Relaxed structures from a DFT study of tBuCOOH adsorbed on Si0.5Ge0.5(100)-(2×1), with one H on each dimer atom

They can include metastable forms and reference structures, such as a clean host or a free molecule. Learned potentials proposed many of the starting structures, and made any amorphous part.

A slab (C5Ge28H34O2Si28), relaxed in r2SCAN+rVV10 with the first 32 atoms held:
97
Lattice="11.0667 0 0 0 11.0667 0 0 0 32" pbc="T T F"
H 3.598 0.842 5.015
H 9.121 0.841 5.006
H 4.704 1.916 5.021
H 10.257 1.954 5.036
H 0.807 3.582 5.037
H 6.372 3.599 5.017
H 1.93 4.685 5.029
H 7.483 4.721 5.046
H 9.133 6.326 5.044
H 3.584 6.371 5
H 4.724 7.489 5.036
H 10.237 7.505 5.044
H 0.831 9.102 5.049
H 6.342 9.119 5.042
H 1.928 10.234 5.017
H 7.467 10.225 5.018
Ge 2.767 0 5.959
Ge 8.3 0 5.959
Si 0 2.767 5.959
Ge 5.533 2.767 5.959
Ge 2.767 5.533 5.959
Si 8.3 5.533 5.959
Si 0 8.3 5.959
Si 5.533 8.3 5.959
Si 1.383 1.383 7.343
Ge 6.917 1.383 7.343
Si 4.15 4.15 7.343
Ge 9.683 4.15 7.343
Si 1.383 6.917 7.343
Si 6.917 6.917 7.343
Ge 4.15 9.683 7.343
Ge 9.683 9.683 7.343
Si 2.725 2.806 8.674
Si 0.049 5.513 8.703
Ge 5.534 5.532 8.721
Ge 2.753 8.279 8.742
Si 8.259 8.305 8.688
Si 5.552 11.047 8.714
Ge 11.063 0.046 8.761
Ge 8.332 2.74 8.788
Ge 4.122 1.386 9.983
Ge 9.667 6.903 9.987
Si 1.366 4.125 10.132
Si 6.933 4.162 10.062
Si 1.392 9.7 10.056
Si 9.711 1.394 10.233
Ge 4.166 6.921 10.219
Ge 6.915 9.674 10.171
Si 2.772 11.056 11.348
Ge 5.543 2.767 11.37
Si 8.28 5.546 11.354
Ge 11.044 8.333 11.37
Si 0.034 2.762 11.578
Ge 2.728 5.491 11.605
Si 5.546 8.31 11.633
Ge 8.344 11.061 11.656
Si 1.462 1.285 12.815
Ge 9.63 4.239 12.848
Si 6.995 6.847 12.84
Si 4.091 9.778 12.825
Ge 4.223 4.079 12.935
Ge 1.286 6.98 12.915
Si 9.779 9.609 12.938
Ge 6.833 1.437 12.955
Si 4.988 0.459 14.109
Ge 3.257 2.182 14.136
Si 6.054 5.093 14.099
Si 10.527 6.048 14.13
Ge 8.801 7.778 14.133
Ge 2.288 8.859 14.104
Si 0.539 10.57 14.06
Ge 7.762 3.345 14.155
H 5.298 0.04 15.505
H 5.71 5.501 15.495
H 10.873 5.642 15.525
H 0.269 10.96 15.475
H 2.823 2.522 15.573
H 8.159 3.065 15.612
H 8.373 8.123 15.564
H 2.684 8.527 15.553
O 8.425 0.081 15.682
H 10.131 1.519 16.097
C 8.696 0.526 16.775
O 9.721 1.381 16.966
H 6.521 10.012 17.034
H 6.258 1.484 17.326
H 7.847 9.171 17.835
C 7.157 10.013 17.917
C 7.917 0.264 18.052
C 6.927 1.435 18.187
H 7.453 2.387 18.275
H 6.534 9.861 18.8
H 6.321 1.291 19.084
H 9.594 10.504 19.167
C 8.841 0.221 19.271
H 9.354 1.169 19.42
H 8.248 0.003 20.161

A slab (C5Ge28H34O2Si28), relaxed in r2SCAN+rVV10 with the first 32 atoms held:
97
Lattice="11.0667 0 0 0 11.0667 0 0 0 32" pbc="T T F"
H 3.598 0.842 5.015
H 9.121 0.841 5.006
H 4.704 1.916 5.021
H 10.257 1.954 5.036
H 0.807 3.582 5.037
H 6.372 3.599 5.017
H 1.93 4.685 5.029
H 7.483 4.721 5.046
H 9.133 6.326 5.044
H 3.584 6.371 5
H 4.724 7.489 5.036
H 10.237 7.505 5.044
H 0.831 9.102 5.049
H 6.342 9.119 5.042
H 1.928 10.234 5.017
H 7.467 10.225 5.018
Ge 2.767 0 5.959
Ge 8.3 0 5.959
Si 0 2.767 5.959
Ge 5.533 2.767 5.959
Ge 2.767 5.533 5.959
Si 8.3 5.533 5.959
Si 0 8.3 5.959
Si 5.533 8.3 5.959
Si 1.383 1.383 7.343
Ge 6.917 1.383 7.343
Si 4.15 4.15 7.343
Ge 9.683 4.15 7.343
Si 1.383 6.917 7.343
Si 6.917 6.917 7.343
Ge 4.15 9.683 7.343
Ge 9.683 9.683 7.343
Si 2.724 2.808 8.675
Si 0.051 5.513 8.704
Ge 5.533 5.533 8.721
Ge 2.754 8.276 8.742
Si 8.26 8.302 8.689
Si 5.55 11.047 8.714
Ge 11.065 0.044 8.76
Ge 8.333 2.741 8.787
Ge 4.121 1.389 9.984
Ge 9.668 6.902 9.989
Si 1.371 4.132 10.139
Si 6.933 4.163 10.059
Si 1.394 9.698 10.055
Si 9.718 1.4 10.227
Ge 4.158 6.913 10.223
Ge 6.907 9.665 10.168
Si 2.77 11.057 11.346
Ge 5.531 2.783 11.369
Si 8.278 5.545 11.355
Ge 11.062 8.318 11.37
Si 0.039 2.769 11.579
Ge 2.729 5.491 11.633
Si 5.536 8.3 11.633
Ge 8.344 11.061 11.629
Si 1.462 1.287 12.815
Ge 9.633 4.242 12.85
Si 6.984 6.836 12.842
Si 4.083 9.772 12.821
Ge 6.835 1.44 12.923
Si 9.782 9.612 12.905
Ge 4.227 4.08 12.966
Ge 1.29 6.983 12.951
Si 5.008 0.441 14.094
Ge 3.278 2.159 14.131
Si 6.068 5.078 14.124
Si 10.507 6.065 14.134
Ge 8.786 7.794 14.111
Ge 2.269 8.886 14.116
Si 0.511 10.595 14.063
Ge 7.779 3.325 14.156
H 5.352 0.029 15.488
H 5.747 5.488 15.52
H 10.787 5.674 15.546
H 8.363 8.162 15.543
H 0.171 11.012 15.458
H 2.869 2.44 15.587
H 8.193 2.979 15.598
H 2.683 8.593 15.564
O 2.687 5.456 15.694
H 1.254 3.764 16.167
C 2.26 5.21 16.799
O 1.406 4.192 17.024
H 3.914 7.331 16.995
H 1.383 7.692 17.271
H 4.706 6.005 17.845
C 3.888 6.726 17.9
C 2.544 6.018 18.055
C 1.406 7.05 18.153
H 0.437 6.557 18.251
H 4.059 7.374 18.762
H 1.565 7.679 19.031
H 3.306 4.35 19.229
C 2.55 5.134 19.304
H 1.583 4.661 19.467
H 2.785 5.749 20.175

A slab (C5Ge28H34O2Si28), relaxed in r2SCAN+rVV10 with the first 32 atoms held:
97
Lattice="11.0667 0 0 0 11.0667 0 0 0 32" pbc="T T F"
H 3.598 0.842 5.015
H 9.121 0.841 5.006
H 4.704 1.916 5.021
H 10.257 1.954 5.036
H 0.807 3.582 5.037
H 6.372 3.599 5.017
H 1.93 4.685 5.029
H 7.483 4.721 5.046
H 9.133 6.326 5.044
H 3.584 6.371 5
H 4.724 7.489 5.036
H 10.237 7.505 5.044
H 0.831 9.102 5.049
H 6.342 9.119 5.042
H 1.928 10.234 5.017
H 7.467 10.225 5.018
Ge 2.767 0 5.959
Ge 8.3 0 5.959
Si 0 2.767 5.959
Ge 5.533 2.767 5.959
Ge 2.767 5.533 5.959
Si 8.3 5.533 5.959
Si 0 8.3 5.959
Si 5.533 8.3 5.959
Si 1.383 1.383 7.343
Ge 6.917 1.383 7.343
Si 4.15 4.15 7.343
Ge 9.683 4.15 7.343
Si 1.383 6.917 7.343
Si 6.917 6.917 7.343
Ge 4.15 9.683 7.343
Ge 9.683 9.683 7.343
Si 2.725 2.805 8.674
Si 0.049 5.513 8.702
Ge 5.534 5.533 8.72
Ge 2.752 8.279 8.742
Si 8.259 8.305 8.689
Si 5.551 11.047 8.714
Ge 11.064 0.045 8.761
Ge 8.333 2.739 8.787
Ge 4.121 1.385 9.984
Ge 9.667 6.903 9.986
Si 1.365 4.125 10.132
Si 6.932 4.159 10.059
Si 1.393 9.7 10.058
Si 9.712 1.393 10.233
Ge 4.164 6.921 10.219
Ge 6.914 9.675 10.171
Si 8.28 5.543 11.35
Ge 5.542 2.766 11.369
Ge 11.044 8.332 11.37
Si 2.773 11.055 11.352
Si 0.035 2.759 11.579
Ge 2.727 5.49 11.604
Si 5.543 8.313 11.632
Ge 8.343 11.062 11.656
Si 1.462 1.283 12.818
Ge 9.63 4.237 12.846
Si 6.991 6.845 12.83
Si 4.092 9.779 12.832
Ge 4.22 4.076 12.934
Ge 1.287 6.981 12.915
Si 9.78 9.611 12.937
Ge 6.829 1.436 12.954
Si 4.993 0.457 14.121
Ge 3.258 2.179 14.14
Ge 7.754 3.348 14.149
Si 6.05 5.096 14.094
Si 10.527 6.046 14.125
Ge 8.8 7.772 14.117
Ge 2.284 8.861 14.108
Si 0.535 10.573 14.067
H 5.32 0.041 15.514
H 5.711 5.507 15.489
H 10.866 5.645 15.524
H 0.258 10.972 15.477
H 2.822 2.525 15.575
H 8.138 3.075 15.613
H 8.365 8.099 15.551
H 2.678 8.524 15.556
O 8.408 0.135 15.662
H 9.884 1.807 16.081
C 8.852 0.399 16.757
O 9.728 1.406 16.95
H 7.206 9.345 17.009
H 9.732 8.996 17.312
H 6.405 10.692 17.818
C 7.226 9.977 17.896
C 8.566 10.696 18.034
C 9.707 9.671 18.169
H 10.675 10.169 18.25
H 7.056 9.353 18.776
H 7.794 1.333 19.147
H 9.549 9.075 19.07
C 8.551 0.554 19.253
H 9.517 1.035 19.404
H 8.313 11.035 20.143

A slab (C5Ge28H34O2Si28), relaxed in r2SCAN+rVV10 with the first 32 atoms held:
97
Lattice="11.0667 0 0 0 11.0667 0 0 0 32" pbc="T T F"
H 3.598 0.842 5.015
H 9.121 0.841 5.006
H 4.704 1.916 5.021
H 10.257 1.954 5.036
H 0.807 3.582 5.037
H 6.372 3.599 5.017
H 1.93 4.685 5.029
H 7.483 4.721 5.046
H 9.133 6.326 5.044
H 3.584 6.371 5
H 4.724 7.489 5.036
H 10.237 7.505 5.044
H 0.831 9.102 5.049
H 6.342 9.119 5.042
H 1.928 10.234 5.017
H 7.467 10.225 5.018
Ge 2.767 0 5.959
Ge 8.3 0 5.959
Si 0 2.767 5.959
Ge 5.533 2.767 5.959
Ge 2.767 5.533 5.959
Si 8.3 5.533 5.959
Si 0 8.3 5.959
Si 5.533 8.3 5.959
Si 1.383 1.383 7.343
Ge 6.917 1.383 7.343
Si 4.15 4.15 7.343
Ge 9.683 4.15 7.343
Si 1.383 6.917 7.343
Si 6.917 6.917 7.343
Ge 4.15 9.683 7.343
Ge 9.683 9.683 7.343
Si 2.725 2.806 8.674
Si 0.05 5.513 8.703
Ge 5.534 5.533 8.72
Ge 2.753 8.279 8.742
Si 8.258 8.305 8.689
Si 5.55 11.047 8.716
Ge 11.063 0.045 8.76
Ge 8.333 2.738 8.787
Ge 4.12 1.385 9.986
Ge 9.667 6.905 9.986
Si 1.366 4.126 10.132
Si 6.932 4.16 10.058
Si 1.393 9.701 10.057
Si 9.71 1.391 10.231
Ge 4.166 6.922 10.218
Ge 6.911 9.672 10.173
Si 8.281 5.543 11.348
Ge 5.543 2.768 11.369
Ge 11.045 8.334 11.37
Si 2.767 11.057 11.353
Si 0.034 2.757 11.572
Ge 2.731 5.494 11.605
Si 5.541 8.31 11.639
Ge 8.34 11.057 11.655
Si 1.452 1.283 12.818
Ge 9.631 4.23 12.836
Si 6.992 6.838 12.837
Si 4.081 9.778 12.834
Ge 4.224 4.08 12.935
Ge 1.291 6.987 12.916
Si 9.78 9.611 12.938
Ge 6.831 1.435 12.953
Si 4.976 0.472 14.107
Ge 3.244 2.19 14.133
Si 6.062 5.08 14.102
Si 10.538 6.031 14.116
Ge 8.817 7.758 14.111
Ge 2.268 8.874 14.118
Si 0.515 10.591 14.084
Ge 7.775 3.334 14.152
H 5.276 0.068 15.512
H 5.72 5.497 15.496
H 10.872 5.634 15.517
H 0.203 11.003 15.481
H 2.821 2.529 15.572
H 8.193 3.038 15.599
H 8.411 8.059 15.562
H 2.676 8.529 15.562
O 8.277 11.021 15.692
H 6.797 9.373 16.179
C 7.872 10.771 16.805
H 9.505 1.847 16.975
O 6.992 9.777 17.039
H 6.99 2.163 17.416
H 10.362 0.51 17.741
C 9.537 1.214 17.861
C 8.216 0.478 18.066
C 7.07 1.486 18.268
H 6.115 0.975 18.4
H 9.743 1.84 18.732
H 9.068 9.846 19.129
H 7.27 2.083 19.16
C 8.308 10.615 19.279
H 7.359 10.122 19.48
H 8.588 0.134 20.157

A slab (C5Ge28H34O2Si28), relaxed in r2SCAN+rVV10 with the first 32 atoms held:
97
Lattice="11.0667 0 0 0 11.0667 0 0 0 32" pbc="T T F"
H 3.598 0.842 5.015
H 9.121 0.841 5.006
H 4.704 1.916 5.021
H 10.257 1.954 5.036
H 0.807 3.582 5.037
H 6.372 3.599 5.017
H 1.93 4.685 5.029
H 7.483 4.721 5.046
H 9.133 6.326 5.044
H 3.584 6.371 5
H 4.724 7.489 5.036
H 10.237 7.505 5.044
H 0.831 9.102 5.049
H 6.342 9.119 5.042
H 1.928 10.234 5.017
H 7.467 10.225 5.018
Ge 2.767 0 5.959
Ge 8.3 0 5.959
Si 0 2.767 5.959
Ge 5.533 2.767 5.959
Ge 2.767 5.533 5.959
Si 8.3 5.533 5.959
Si 0 8.3 5.959
Si 5.533 8.3 5.959
Si 1.383 1.383 7.343
Ge 6.917 1.383 7.343
Si 4.15 4.15 7.343
Ge 9.683 4.15 7.343
Si 1.383 6.917 7.343
Si 6.917 6.917 7.343
Ge 4.15 9.683 7.343
Ge 9.683 9.683 7.343
Si 2.724 2.809 8.675
Si 0.05 5.513 8.704
Ge 5.533 5.533 8.719
Ge 2.754 8.276 8.742
Si 8.259 8.304 8.689
Si 5.549 11.048 8.715
Ge -0.001 0.04 8.76
Ge 8.332 2.741 8.787
Ge 4.118 1.387 9.984
Ge 9.665 6.901 9.988
Si 1.37 4.132 10.137
Si 6.93 4.163 10.059
Si 1.393 9.694 10.06
Si 9.717 1.395 10.223
Ge 4.163 6.915 10.22
Ge 6.906 9.668 10.17
Si 2.766 11.059 11.349
Ge 5.532 2.778 11.37
Si 8.274 5.547 11.354
Ge 11.052 8.316 11.376
Si 0.038 2.761 11.57
Ge 2.733 5.494 11.623
Si 5.535 8.304 11.637
Ge 8.34 11.064 11.633
Si 1.459 1.29 12.817
Ge 9.626 4.226 12.831
Si 6.983 6.839 12.847
Si 4.084 9.781 12.824
Ge 6.833 1.444 12.932
Si 9.776 9.616 12.913
Ge 4.225 4.075 12.961
Ge 1.292 6.981 12.95
Si 5.002 0.451 14.102
Ge 3.262 2.163 14.147
Si 6.069 5.075 14.122
Si 10.515 6.015 14.124
Ge 8.803 7.782 14.106
Ge 2.266 8.898 14.114
Si 0.504 10.601 14.068
Ge 7.784 3.325 14.165
H 5.348 0.03 15.492
H 5.733 5.493 15.515
H 8.382 8.144 15.549
H 0.167 11.011 15.464
H 2.835 2.468 15.589
H 8.203 2.982 15.602
O 10.807 5.442 15.641
H 2.677 8.603 15.567
H 2.21 4.862 15.653
H 2.838 6.418 16.223
H 0.484 7.23 16.364
C 2.476 5.437 16.542
C 0.14 6.253 16.749
H 3.301 4.923 17.04
H 0.572 3.549 17.123
H 9.451 6.938 17.158
C 1.287 5.566 17.495
O 10.126 6.423 17.614
C 0.843 4.182 17.97
H 1.947 7.45 18.362
H 1.659 3.7 18.511
H 11.049 4.254 18.635
C 1.682 6.44 18.687
H 2.553 6.012 19.188
H 0.869 6.515 19.407

A slab (C5Ge28H34O2Si28), relaxed in r2SCAN+rVV10 with the first 32 atoms held:
97
Lattice="11.0667 0 0 0 11.0667 0 0 0 32" pbc="T T F"
H 3.598 0.842 5.015
H 9.121 0.841 5.006
H 4.704 1.916 5.021
H 10.257 1.954 5.036
H 0.807 3.582 5.037
H 6.372 3.599 5.017
H 1.93 4.685 5.029
H 7.483 4.721 5.046
H 9.133 6.326 5.044
H 3.584 6.371 5
H 4.724 7.489 5.036
H 10.237 7.505 5.044
H 0.831 9.102 5.049
H 6.342 9.119 5.042
H 1.928 10.234 5.017
H 7.467 10.225 5.018
Ge 2.767 0 5.959
Ge 8.3 0 5.959
Si 0 2.767 5.959
Ge 5.533 2.767 5.959
Ge 2.767 5.533 5.959
Si 8.3 5.533 5.959
Si 0 8.3 5.959
Si 5.533 8.3 5.959
Si 1.383 1.383 7.343
Ge 6.917 1.383 7.343
Si 4.15 4.15 7.343
Ge 9.683 4.15 7.343
Si 1.383 6.917 7.343
Si 6.917 6.917 7.343
Ge 4.15 9.683 7.343
Ge 9.683 9.683 7.343
Si 2.726 2.808 8.675
Si 0.05 5.513 8.701
Ge 5.534 5.533 8.722
Ge 2.754 8.275 8.741
Si 8.258 8.303 8.69
Si 5.548 11.05 8.715
Ge 11.064 0.045 8.761
Ge 8.332 2.739 8.786
Ge 4.123 1.392 9.99
Ge 9.665 6.898 9.986
Si 1.368 4.13 10.133
Si 6.935 4.162 10.06
Si 1.396 9.698 10.053
Si 9.712 1.397 10.229
Ge 4.161 6.917 10.222
Ge 6.904 9.669 10.168
Si 2.772 11.053 11.348
Ge 5.542 2.781 11.379
Si 8.285 5.537 11.356
Ge 11.054 8.322 11.364
Si 0.034 2.769 11.572
Ge 2.73 5.488 11.619
Si 5.537 8.306 11.636
Ge 8.337 11.058 11.639
Si 1.446 1.279 12.8
Si 6.99 6.838 12.832
Si 4.084 9.775 12.835
Ge 6.837 1.441 12.947
Ge 9.632 4.229 12.855
Ge 1.288 6.986 12.932
Si 9.775 9.601 12.91
Ge 4.231 4.088 12.966
Si 4.998 0.452 14.112
Ge 3.252 2.159 14.108
Si 6.081 5.094 14.135
Si 10.523 6.047 14.133
Ge 8.793 7.776 14.12
Ge 2.261 8.888 14.119
Si 0.501 10.593 14.061
Ge 7.782 3.325 14.175
H 5.324 0.046 15.511
H 10.859 5.65 15.533
H 8.366 8.149 15.548
H 0.166 11.013 15.455
H 2.801 2.471 15.554
H 8.213 2.981 15.61
O 5.75 5.76 15.609
H 2.649 8.577 15.573
H 3.18 6.041 15.693
H 4.302 3.571 16.291
O 5.229 3.688 16.542
H 2.644 4.63 16.628
C 3.025 5.653 16.703
C 5.463 5.046 16.805
H 4.796 7.73 16.795
H 2.235 6.245 17.169
H 6.367 5.073 17.424
C 4.305 5.744 17.536
C 4.684 7.211 17.747
H 5.626 7.297 18.294
H 3.91 7.717 18.328
H 3.846 4.008 18.774
C 4.105 5.062 18.889
H 3.301 5.553 19.44
H 5.013 5.121 19.495

A slab (C5Ge28H34O2Si28), relaxed in r2SCAN+rVV10 with the first 32 atoms held:
97
Lattice="11.0667 0 0 0 11.0667 0 0 0 32" pbc="T T F"
H 3.598 0.842 5.015
H 9.121 0.841 5.006
H 4.704 1.916 5.021
H 10.257 1.954 5.036
H 0.807 3.582 5.037
H 6.372 3.599 5.017
H 1.93 4.685 5.029
H 7.483 4.721 5.046
H 9.133 6.326 5.044
H 3.584 6.371 5
H 4.724 7.489 5.036
H 10.237 7.505 5.044
H 0.831 9.102 5.049
H 6.342 9.119 5.042
H 1.928 10.234 5.017
H 7.467 10.225 5.018
Ge 2.767 0 5.959
Ge 8.3 0 5.959
Si 0 2.767 5.959
Ge 5.533 2.767 5.959
Ge 2.767 5.533 5.959
Si 8.3 5.533 5.959
Si 0 8.3 5.959
Si 5.533 8.3 5.959
Si 1.383 1.383 7.343
Ge 6.917 1.383 7.343
Si 4.15 4.15 7.343
Ge 9.683 4.15 7.343
Si 1.383 6.917 7.343
Si 6.917 6.917 7.343
Ge 4.15 9.683 7.343
Ge 9.683 9.683 7.343
Si 2.726 2.806 8.674
Si 0.049 5.513 8.701
Ge 5.534 5.533 8.723
Ge 2.754 8.277 8.742
Si 8.257 8.304 8.688
Si 5.548 11.05 8.714
Ge 11.064 0.045 8.762
Ge 8.332 2.74 8.788
Ge 4.12 1.388 9.988
Ge 9.664 6.9 9.985
Si 1.367 4.127 10.13
Si 6.933 4.162 10.063
Si 1.397 9.701 10.056
Si 9.713 1.397 10.232
Ge 4.162 6.919 10.224
Ge 6.905 9.67 10.167
Ge 5.537 2.777 11.376
Si 8.284 5.54 11.357
Ge 11.053 8.323 11.362
Si 2.772 11.055 11.355
Si 0.042 2.762 11.574
Ge 2.728 5.486 11.612
Si 5.537 8.312 11.639
Ge 8.337 11.056 11.64
Si 1.46 1.285 12.816
Ge 9.642 4.232 12.847
Si 6.993 6.848 12.836
Si 4.086 9.781 12.843
Ge 6.828 1.433 12.944
Ge 1.289 6.984 12.924
Si 9.78 9.604 12.913
Ge 4.216 4.077 12.957
Si 4.989 0.462 14.127
Ge 7.776 3.334 14.141
Si 6.063 5.095 14.102
Si 10.527 6.047 14.131
Ge 8.801 7.779 14.124
Ge 2.266 8.877 14.119
Si 0.51 10.591 14.065
Ge 3.249 2.176 14.151
H 5.338 0.042 15.516
H 10.867 5.649 15.53
H 0.169 11.002 15.46
H 2.794 2.515 15.578
H 8.192 3.011 15.594
O 5.71 5.668 15.62
H 8.375 8.149 15.554
H 2.659 8.542 15.568
H 3.906 4.88 16.222
O 5.363 3.563 16.541
C 4.954 4.909 16.55
H 6.264 3.522 16.89
H 5.056 7.599 17.115
H 3.443 6.963 17.459
H 7.12 6.2 17.671
C 4.477 6.992 17.811
C 5.051 5.579 17.927
C 6.51 5.643 18.383
H 6.945 4.647 18.512
H 3.181 4.683 18.584
H 4.483 7.482 18.787
C 4.218 4.765 18.918
H 4.613 3.755 19.036
H 6.573 6.14 19.353
H 4.219 5.252 19.895
